Relaxed crystal structures

TaTe3 (Cmcm), relaxed in r2SCAN+rVV10:
{"group": "Cmcm", "cell": {"a": 3.641, "b": 13.544, "c": 8.717}, "sites": [["Ta", "4c", 0, 0.2378, 0.25], ["Te", "4c", 0, 0.5817, 0.25], ["Te", "8f", 0, 0.1491, 0.5663]]}

Tl2CdSiTe4 (I-42m), relaxed in r2SCAN+rVV10:
{"group": "I-42m", "cell": {"a": 8.445, "c": 7.063}, "sites": [["Tl", "4c", 0, 0.5, 0], ["Cd", "2a", 0, 0, 0], ["Si", "2b", 0, 0, 0.5], ["Te", "8i", 0.1701, 0.1701, 0.2828]]}

Tl2ZnGeTe4 (I-42m), relaxed in r2SCAN+rVV10:
{"group": "I-42m", "cell": {"a": 8.446, "c": 6.826}, "sites": [["Tl", "4c", 0, 0.5, 0], ["Zn", "2a", 0, 0, 0], ["Ge", "2b", 0, 0, 0.5], ["Te", "8i", 0.1693, 0.1693, 0.2574]]}

Tl2ZnSiTe4 (I-42m), relaxed in r2SCAN+rVV10:
{"group": "I-42m", "cell": {"a": 8.449, "c": 6.776}, "sites": [["Tl", "4c", 0, 0.5, 0], ["Zn", "2a", 0, 0, 0], ["Si", "2b", 0, 0, 0.5], ["Te", "8i", 0.1658, 0.1658, 0.2654]]}
